Relaxed structures from a DFT study of Cl on O's site in amorphous In-Ga-Zn oxide (In:Ga:Zn = 4:1:1)

They can include metastable forms and reference structures, such as a clean host or a free molecule. Learned potentials proposed many of the starting structures, and made any amorphous part.

A periodic cell (ClGa12In48O101Zn12, charge +1), relaxed in r2SCAN:
174
Lattice="13.1745 0 0 0 13.1745 0 0 0 13.1745" pbc="T T T"
O 7.014 9.459 0.078
In 7.751 0.348 0.203
In 10.264 3.722 0.259
Zn 3.652 8.68 0.304
In 5.664 11.056 0.319
O 1.214 12.72 0.447
Ga 2.919 0.178 0.467
Ga 11 7.111 0.509
O 7.904 6.661 0.571
O 12.807 7.214 0.699
O 1.418 3.394 0.766
Ga 10.748 10.595 0.823
O 4.919 7.106 0.857
Ga 6.594 7.919 0.904
O 6.283 1.802 1.125
In 0.654 5.411 1.16
O 12.664 10.323 1.158
Zn 12.997 2.502 1.314
O 2.137 9.714 1.252
O 3.551 1.634 1.427
O 9.017 1.656 1.407
O 4.086 12.217 1.378
O 11.253 12.362 1.362
O 3.802 4.701 1.535
O 12.059 4.334 1.662
O 7.021 12.258 1.749
O 4.801 9.721 1.859
O 9.271 4.355 2.013
In 0.488 8.629 2.123
In 0.051 12.316 2.121
Zn 5.387 0.355 2.202
In 7.603 3.044 2.196
Ga 2.904 3.175 2.154
O 10.374 7.027 2.299
O 9.704 10.108 2.325
In 10.48 0.711 2.423
O 1.601 6.738 2.39
Ga 3.256 10.817 2.383
In 5.091 5.875 2.621
In 8.385 6.29 2.628
O 12.602 1.174 2.692
O 6.82 7.738 2.764
Zn 8.31 11.388 2.946
O 6.821 4.878 3.171
O 1.823 11.968 3.162
In 11.014 4.937 3.348
Ga 10.36 8.692 3.31
O 1.527 3.201 3.438
O 12.145 8.748 3.587
In 5.577 9.204 3.732
O 4.18 3.324 3.812
O 4.255 7.415 3.788
Ga 2.359 7.133 3.966
O 9.535 12.793 4.029
O 4.86 0.413 4.066
O 7.159 2.315 4.138
O 1.607 8.782 4.144
O 4.01 10.82 4.226
Cl 10.379 2.537 4.282
O 7.013 10.736 4.319
In 13.142 2.17 4.524
O 9.37 5.591 4.5
Ga 5.349 2.152 4.602
O 12.509 4.26 4.712
O 9.234 8.342 4.681
In 2.747 12.908 4.78
In 2.59 3.822 5.119
O 2.731 5.864 5.196
In 8.592 1.188 5.314
Zn 2.489 9.973 5.326
In 7.73 4.606 5.383
Zn 12.695 8.62 5.407
O 12.53 0.367 5.524
In 5.721 12.014 5.479
O 1.781 1.435 5.677
In 4.708 6.702 5.747
O 6.09 8.4 5.712
In 10.895 12.159 5.67
In 7.996 9.532 5.866
O 5.881 5.11 6.132
Zn 9.748 7.001 6.13
O 11.821 10.358 6.176
O 1.642 11.625 6.212
O 7.073 0.237 6.332
Zn 12.231 5.222 6.312
O 5.147 2.39 6.412
O 11.708 7.155 6.395
O 4.114 12.961 6.484
O 8.303 2.959 6.579
O 9.26 11.055 6.577
O 9.847 0.429 6.884
O 0.978 8.649 6.873
O 3.704 9.84 6.895
Ga 0.489 0.547 7.082
O 2.661 3.68 7.138
O 8.469 5.758 7.156
O 6.597 10.797 7.232
O 3.719 7.223 7.431
In 3.428 1.792 7.459
O 9.064 8.489 7.475
In 0.243 10.568 7.525
O 0.595 5.504 7.55
In 6.72 2.057 7.696
In 5.505 9.052 7.718
O 12.743 2.017 7.849
In 3.16 11.726 7.818
O 11.304 4.643 7.941
In 8.114 12.317 7.884
Zn 6.297 5.411 8.025
Ga 2.597 8.62 8.017
In 12.927 7.333 8.236
In 10.314 10.034 8.186
O 12.649 12.444 8.195
O 2.001 0.435 8.293
In 9.324 4.208 8.271
In 2.648 5.483 8.277
In 10.999 0.997 8.5
O 6.479 7.337 8.573
In 13.087 3.862 8.798
O 12.181 9.339 8.829
O 1.965 10.26 8.854
O 6.964 3.712 9.024
O 7.137 0.586 9.145
O 9.627 2.396 9.243
O 4.577 5.347 9.195
O 1.775 7.354 9.18
In 8.53 7.426 9.171
O 9.727 11.871 9.213
O 4.236 1.849 9.424
O 4.397 8.985 9.511
O 4.093 12.158 9.678
O 1.695 4.333 9.816
O 9.279 5.631 10
Zn 13.021 12.204 10.125
O 9.776 9.033 10.173
In 5.159 3.678 10.325
In 2.495 0.594 10.383
O 12.412 6.955 10.375
In 5.257 7.201 10.367
O 11.681 0.555 10.481
In 5.536 0.255 10.564
In 3.221 10.416 10.582
In 8.193 2.263 10.712
O 12.141 3.752 10.739
Zn 11.149 5.484 10.755
In 11.847 8.996 10.966
O 1.576 11.918 10.981
O 7.503 7.671 11.071
In 1.397 7.164 11.201
In 10.199 12.296 11.232
O 0.964 1.769 11.272
Ga 12.285 2.03 11.408
O 6.201 2.123 11.405
O 12.013 11.099 11.438
O 5.883 5.455 11.576
O 0.777 9.08 11.602
O 3.549 7.396 11.738
O 9.021 0.71 11.802
In 1.749 3.622 11.757
In 8.036 5.693 11.883
O 3.838 3.618 12.022
In 8.665 9.232 12.004
O 3.762 0.651 12.064
O 6.448 12.402 12.119
O 8.553 3.692 12.229
O 4.015 10.262 12.408
O 1.704 5.608 12.511
O 10.439 5.73 12.615
In 0.825 10.822 12.701
In 4.023 5.6 12.784
O 9.4 11.118 12.755
O 10.604 8.76 12.91
Zn 4.852 2.205 12.993
O 11.639 2.174 13.117

A periodic cell (ClGa12In48O101Zn12, charge +1), relaxed in HSE06:
174
Lattice="13.1745 0 0 0 13.1745 0 0 0 13.1745" pbc="T T T"
O 7.031 9.451 0.069
In 7.748 0.331 0.217
In 10.274 3.763 0.238
Zn 3.656 8.687 0.313
In 5.673 11.042 0.309
O 1.233 12.699 0.443
Ga 2.932 0.169 0.462
Ga 11.005 7.122 0.52
O 7.88 6.631 0.556
O 12.804 7.22 0.722
O 1.413 3.422 0.771
Ga 10.762 10.6 0.842
O 4.931 7.101 0.853
Ga 6.602 7.919 0.902
O 6.291 1.787 1.122
O 12.682 10.334 1.145
In 0.656 5.43 1.151
Zn 12.98 2.532 1.315
O 2.156 9.706 1.283
O 3.538 1.64 1.404
O 9.004 1.589 1.447
O 4.096 12.209 1.37
O 11.275 12.351 1.421
O 3.821 4.699 1.54
O 12.058 4.368 1.662
O 7.029 12.231 1.743
O 4.834 9.722 1.853
O 9.271 4.312 1.995
In 0.495 8.635 2.121
In 0.078 12.328 2.117
Zn 5.406 0.326 2.207
In 7.614 2.999 2.216
Ga 2.906 3.175 2.152
O 10.336 7.026 2.286
O 9.713 10.103 2.331
O 1.622 6.748 2.363
Ga 3.273 10.816 2.386
In 10.487 0.696 2.462
In 5.114 5.877 2.608
In 8.375 6.244 2.589
O 12.606 1.186 2.691
O 6.839 7.725 2.756
Zn 8.314 11.38 2.962
O 6.82 4.851 3.151
O 1.838 11.991 3.164
In 10.999 4.909 3.346
Ga 10.352 8.676 3.31
O 1.546 3.196 3.455
O 12.141 8.706 3.558
In 5.594 9.194 3.726
O 4.188 3.28 3.815
O 4.278 7.402 3.78
Ga 2.376 7.126 3.94
O 4.865 0.382 4.071
O 7.156 2.254 4.128
O 9.551 12.79 4.067
O 1.595 8.751 4.17
O 4.012 10.781 4.213
Cl 10.369 2.526 4.287
O 7.011 10.731 4.338
In 13.158 2.173 4.518
O 9.357 5.589 4.463
Ga 5.357 2.118 4.611
O 12.482 4.239 4.706
O 9.259 8.376 4.717
In 2.747 12.901 4.795
In 2.63 3.821 5.11
O 2.755 5.854 5.16
In 8.597 1.184 5.329
Zn 2.5 9.961 5.328
In 7.746 4.643 5.404
Zn 12.701 8.634 5.386
O 12.516 0.411 5.547
In 5.73 12.011 5.491
O 1.784 1.421 5.684
In 4.699 6.72 5.747
O 6.085 8.41 5.717
In 10.908 12.169 5.705
In 8.005 9.547 5.885
O 5.892 5.143 6.117
Zn 9.762 7.032 6.145
O 11.876 10.393 6.109
O 1.657 11.613 6.21
O 7.091 0.222 6.338
Zn 12.238 5.225 6.307
O 5.154 2.356 6.423
O 11.723 7.161 6.401
O 4.117 12.935 6.48
O 8.289 2.969 6.562
O 9.288 11.048 6.619
O 9.849 0.429 6.918
O 0.979 8.661 6.9
O 3.709 9.836 6.914
Ga 0.49 0.562 7.088
O 2.687 3.688 7.12
O 8.503 5.767 7.136
O 6.61 10.786 7.237
O 3.693 7.207 7.423
In 3.428 1.798 7.466
O 9.039 8.499 7.509
In 0.237 10.574 7.511
O 0.582 5.512 7.568
In 6.737 2.062 7.695
In 5.508 9.055 7.719
In 3.151 11.725 7.816
O 12.767 2.023 7.891
O 11.295 4.58 7.903
In 8.111 12.317 7.897
Zn 6.24 5.404 8.025
Ga 2.602 8.624 8.032
In 12.939 7.359 8.227
In 10.275 10.029 8.246
O 12.655 12.446 8.18
O 2.01 0.438 8.29
In 9.318 4.23 8.272
In 2.627 5.476 8.279
In 11 1.082 8.489
O 6.46 7.33 8.581
In 13.075 3.882 8.804
O 12.158 9.364 8.815
O 1.972 10.268 8.864
O 6.919 3.724 9
O 7.109 0.583 9.133
O 9.561 2.405 9.22
O 4.542 5.346 9.208
O 1.777 7.354 9.19
In 8.504 7.429 9.186
O 9.648 11.816 9.264
O 4.202 1.858 9.437
O 4.395 8.981 9.506
O 4.102 12.168 9.666
O 1.683 4.316 9.811
O 9.266 5.643 9.988
Zn 13.01 12.22 10.104
O 9.783 9.009 10.196
In 5.142 3.678 10.318
O 12.407 6.974 10.348
In 2.488 0.607 10.38
In 5.224 7.191 10.356
O 11.652 0.58 10.462
In 5.531 0.263 10.565
In 3.251 10.444 10.571
In 8.19 2.259 10.734
O 12.098 3.753 10.707
Zn 11.142 5.511 10.753
In 11.846 9.002 10.958
O 1.574 11.931 10.969
O 7.511 7.675 11.077
In 1.4 7.181 11.2
In 10.191 12.304 11.229
O 0.96 1.79 11.274
Ga 12.282 2.046 11.396
O 6.196 2.136 11.385
O 12.01 11.113 11.414
O 5.87 5.465 11.559
O 0.742 9.071 11.627
O 3.544 7.381 11.744
O 8.998 0.699 11.808
In 1.761 3.632 11.758
In 8.006 5.694 11.865
O 3.84 3.634 12.024
In 8.685 9.229 12.016
O 3.754 0.65 12.051
O 6.426 12.419 12.131
O 8.576 3.713 12.199
O 4.031 10.251 12.391
O 1.683 5.614 12.493
O 10.457 5.748 12.614
In 0.793 10.839 12.67
In 4.025 5.603 12.791
O 9.434 11.114 12.753
O 10.613 8.762 12.911
Zn 4.851 2.2 12.992
O 11.635 2.218 13.099

A periodic cell (ClGa12In48O101Zn12, charge -1), relaxed in r2SCAN:
174
Lattice="13.1745 0 0 0 13.1745 0 0 0 13.1745" pbc="T T T"
In 7.743 0.245 0.169
In 10.216 3.694 0.304
In 5.59 11.026 0.287
Ga 2.943 0.146 0.404
Zn 3.642 8.645 0.355
O 1.234 12.693 0.427
O 8.02 6.831 0.486
Ga 10.875 7.112 0.573
O 1.254 3.331 0.652
O 12.679 7.199 0.842
Ga 10.708 10.598 0.808
O 4.848 7.045 0.923
Ga 6.53 7.865 0.906
O 6.296 1.658 1.037
In 0.665 5.447 1.118
O 3.598 1.66 1.245
O 12.639 10.324 1.231
O 9.044 1.702 1.337
Zn 12.892 2.47 1.345
O 2.083 9.688 1.272
O 11.182 12.369 1.339
O 4.071 12.217 1.387
O 3.337 4.763 1.46
O 7.013 12.192 1.728
O 12.131 4.323 1.752
Ga 2.702 3.082 1.893
O 4.726 9.714 1.873
O 6.575 4.833 2.034
In 7.559 3.02 2.05
O 9.325 4.377 2.113
In 0.015 12.292 2.08
Zn 5.41 0.327 2.207
In 0.415 8.635 2.223
O 10.198 7.038 2.348
In 10.443 0.74 2.422
O 9.728 10.134 2.393
Ga 3.201 10.811 2.417
O 1.465 6.735 2.497
In 8.149 6.187 2.621
O 12.549 1.107 2.686
In 4.792 5.516 2.694
O 6.976 7.957 2.708
Zn 8.313 11.389 2.95
O 1.793 11.996 3.166
In 11.019 5.135 3.257
O 1.82 2.596 3.397
Ga 10.301 8.665 3.361
O 4.348 7.311 3.733
O 12.099 8.748 3.725
In 5.589 9.2 3.708
O 4.282 3.73 3.851
Ga 2.424 7.225 3.935
O 4.819 0.607 4.02
O 7.155 2.378 4.011
O 1.834 8.935 3.986
O 9.497 12.955 4.042
O 4.051 10.947 4.214
O 7.008 10.775 4.299
Cl 10.591 2.729 4.391
In 0.088 1.93 4.533
Ga 5.356 2.377 4.534
In 2.812 12.957 4.745
O 9.283 8.323 4.825
O 0.17 3.914 5.012
In 2.317 3.937 5.012
O 11.228 5.993 5.03
O 2.69 5.962 5.194
In 8.604 1.434 5.334
Zn 2.541 10.049 5.318
In 7.872 4.968 5.377
In 5.786 12.134 5.442
O 12.574 0.277 5.599
Zn 12.381 8.708 5.599
O 6.07 8.431 5.689
In 10.844 12.256 5.668
O 1.815 1.327 5.82
In 4.713 6.707 5.751
In 7.974 9.582 5.85
Zn 9.955 6.981 6.148
Zn 12.34 4.987 6.236
O 5.946 5.17 6.155
O 1.726 11.625 6.243
O 7.129 0.35 6.311
O 5.154 2.454 6.33
O 11.833 10.521 6.264
O 9.271 11.107 6.478
O 4.171 12.999 6.461
O 8.23 3.144 6.581
O 0.916 8.674 6.826
O 9.847 0.541 6.888
O 3.768 9.793 6.873
O 2.678 3.751 7.036
O 11.301 7.957 7.132
Ga 0.548 0.559 7.177
O 8.68 5.937 7.197
O 6.527 10.935 7.181
In 3.436 1.864 7.378
O 3.701 7.203 7.442
O 0.501 5.618 7.577
In 0.304 10.633 7.55
In 6.618 2.095 7.732
O 8.576 8.898 7.75
In 5.63 9.082 7.738
O 11.291 4.537 7.834
In 3.279 11.721 7.781
In 8.162 12.336 7.83
Ga 2.558 8.605 7.872
O 12.764 1.981 7.951
Zn 6.147 5.348 8.052
In 10.392 9.906 8.099
In 2.601 5.486 8.226
In 9.309 4.197 8.266
O 12.751 12.479 8.288
O 2.112 0.473 8.354
In 12.905 7.428 8.354
O 6.433 7.231 8.527
In 11.011 0.946 8.553
In 13.033 3.878 8.788
O 2.083 10.22 8.815
O 7.038 3.784 9.042
O 7.242 0.598 9.146
O 4.67 1.922 9.111
In 8.525 7.363 9.099
O 12.304 9.63 9.052
O 4.498 5.334 9.24
O 1.785 7.408 9.167
O 9.798 11.849 9.151
O 9.706 2.425 9.31
O 4.684 9.079 9.606
O 1.685 4.277 9.734
O 4.085 12.158 9.684
O 9.315 5.602 10.021
O 9.82 8.921 10.241
Zn 12.886 11.977 10.187
In 5.192 3.687 10.319
In 2.32 0.397 10.424
O 12.414 6.947 10.423
In 5.308 7.202 10.371
In 5.554 0.271 10.47
O 11.642 0.49 10.541
In 3.304 10.353 10.542
In 8.213 2.246 10.705
O 12.188 3.751 10.783
Zn 11.154 5.474 10.805
O 7.482 7.605 10.992
O 1.505 11.731 10.976
In 11.803 8.991 11.064
In 1.415 7.179 11.176
In 10.125 12.212 11.212
O 0.927 1.724 11.278
Ga 12.248 1.992 11.41
O 6.205 2.117 11.383
O 5.876 5.436 11.593
O 11.921 11.072 11.643
In 1.702 3.606 11.679
O 3.552 7.402 11.723
O 0.68 8.989 11.74
O 8.989 0.658 11.787
O 3.712 0.627 11.946
In 8.027 5.683 11.892
O 3.807 3.607 11.982
In 8.598 9.134 12.019
O 6.361 12.381 12.082
O 8.512 3.676 12.267
O 1.648 5.594 12.449
O 3.814 10.303 12.473
O 10.45 5.689 12.668
In 4.021 5.592 12.763
In 0.936 10.719 12.793
O 9.275 11.076 12.769
Zn 4.883 2.163 12.912
O 10.541 8.772 12.996
O 11.584 2.171 13.114
O 6.805 9.371 13.089

A periodic cell (ClGa12In48O101Zn12, charge -1), relaxed in HSE06:
174
Lattice="13.1745 0 0 0 13.1745 0 0 0 13.1745" pbc="T T T"
In 7.728 0.256 0.175
In 10.199 3.715 0.289
In 5.606 11.018 0.285
Ga 2.948 0.138 0.388
Zn 3.652 8.644 0.371
O 1.243 12.679 0.422
O 8.007 6.79 0.488
O 1.237 3.365 0.64
Ga 10.855 7.12 0.584
Ga 10.71 10.607 0.818
O 4.864 7.045 0.908
O 12.649 7.216 0.887
Ga 6.544 7.856 0.903
O 6.292 1.663 1.044
In 0.633 5.476 1.097
O 3.573 1.661 1.222
O 12.643 10.338 1.227
O 2.086 9.713 1.265
O 9.034 1.67 1.362
Zn 12.869 2.512 1.356
O 3.396 4.727 1.435
O 4.076 12.214 1.369
O 11.191 12.367 1.383
O 7.02 12.187 1.719
O 12.138 4.358 1.784
Ga 2.678 3.084 1.861
O 4.736 9.723 1.883
In 7.567 2.995 2.082
O 9.32 4.359 2.099
O 6.583 4.804 2.066
In 0.028 12.31 2.071
Zn 5.412 0.314 2.208
In 0.419 8.652 2.217
O 1.545 6.777 2.385
O 10.169 7.034 2.352
O 9.731 10.129 2.394
Ga 3.205 10.824 2.41
In 10.444 0.734 2.45
In 8.131 6.171 2.634
O 12.552 1.119 2.685
In 4.8 5.475 2.704
O 6.985 7.954 2.702
Zn 8.295 11.357 2.942
O 1.793 12.018 3.162
In 10.974 5.134 3.254
O 1.805 2.652 3.38
Ga 10.297 8.658 3.364
O 4.37 7.285 3.716
O 12.097 8.738 3.714
In 5.598 9.184 3.702
O 4.299 3.723 3.886
Ga 2.444 7.219 3.872
O 4.827 0.588 4.027
O 7.159 2.338 4.02
O 1.813 8.906 3.992
O 9.525 12.967 4.081
O 4.025 10.933 4.207
O 6.997 10.768 4.313
Cl 10.588 2.717 4.383
In 0.113 1.917 4.527
Ga 5.361 2.356 4.545
O 9.28 8.344 4.828
In 2.833 12.921 4.757
In 2.319 3.937 5.014
O 11.188 5.954 5.031
O 0.189 3.865 5.077
O 2.686 5.954 5.127
Zn 2.53 10.03 5.323
In 8.614 1.425 5.355
In 7.871 4.962 5.386
In 5.808 12.125 5.469
O 12.574 0.298 5.616
Zn 12.403 8.732 5.591
In 4.691 6.701 5.736
O 6.049 8.435 5.685
In 10.851 12.269 5.701
O 1.842 1.304 5.808
In 7.974 9.584 5.867
O 5.949 5.197 6.147
Zn 12.317 4.97 6.237
Zn 9.953 7.007 6.163
O 7.155 0.326 6.328
O 5.175 2.408 6.342
O 11.842 10.54 6.276
O 1.726 11.618 6.253
O 9.276 11.107 6.495
O 4.185 12.96 6.463
O 8.228 3.133 6.581
O 0.93 8.697 6.846
O 9.864 0.537 6.929
O 3.758 9.793 6.889
O 2.724 3.761 7.024
O 11.347 7.95 7.109
Ga 0.563 0.559 7.176
O 8.676 5.918 7.183
O 6.556 10.898 7.192
In 3.448 1.87 7.379
O 3.664 7.185 7.411
O 0.491 5.614 7.588
In 0.307 10.635 7.567
In 6.633 2.092 7.745
O 8.655 8.835 7.709
In 5.604 9.077 7.725
O 11.282 4.486 7.836
In 3.265 11.72 7.786
Ga 2.565 8.609 7.899
In 8.176 12.329 7.852
O 12.803 1.987 7.973
Zn 6.145 5.367 8.044
In 10.404 9.905 8.088
In 2.594 5.478 8.23
In 9.297 4.215 8.271
In 12.919 7.433 8.349
O 12.775 12.484 8.293
O 2.131 0.485 8.355
In 11.03 1.038 8.547
O 6.433 7.258 8.534
In 13.035 3.89 8.79
O 2.087 10.229 8.835
O 7.017 3.79 9.03
O 12.291 9.631 9.048
O 7.227 0.588 9.145
O 4.67 1.93 9.112
In 8.511 7.386 9.127
O 4.495 5.345 9.234
O 1.784 7.403 9.174
O 9.749 11.776 9.181
O 9.658 2.436 9.299
O 4.636 9.052 9.578
O 1.686 4.26 9.724
O 4.097 12.159 9.674
O 9.296 5.625 10.019
Zn 12.881 11.997 10.188
In 5.186 3.692 10.302
O 9.809 8.903 10.26
In 2.306 0.407 10.421
O 12.409 6.966 10.405
In 5.29 7.199 10.361
In 5.548 0.28 10.47
O 11.615 0.522 10.525
In 3.33 10.379 10.542
In 8.206 2.241 10.718
O 12.164 3.754 10.752
Zn 11.147 5.496 10.804
O 7.463 7.619 11.006
O 1.511 11.742 10.984
In 11.791 8.999 11.053
In 1.414 7.198 11.177
In 10.114 12.218 11.199
O 0.923 1.744 11.277
Ga 12.246 2.013 11.408
O 6.199 2.127 11.372
O 5.869 5.44 11.574
O 11.915 11.084 11.623
In 1.71 3.622 11.674
O 3.545 7.373 11.716
O 8.965 0.647 11.787
O 0.651 8.982 11.761
O 3.698 0.629 11.927
In 7.999 5.687 11.88
O 3.806 3.624 11.964
In 8.608 9.146 12.022
O 6.34 12.402 12.097
O 8.524 3.694 12.235
O 1.608 5.602 12.432
O 3.871 10.267 12.451
O 10.475 5.691 12.676
In 4.033 5.595 12.761
In 0.911 10.722 12.785
O 9.302 11.079 12.76
Zn 4.877 2.169 12.908
O 10.534 8.773 12.998
O 11.576 2.218 13.105
O 6.845 9.378 13.119
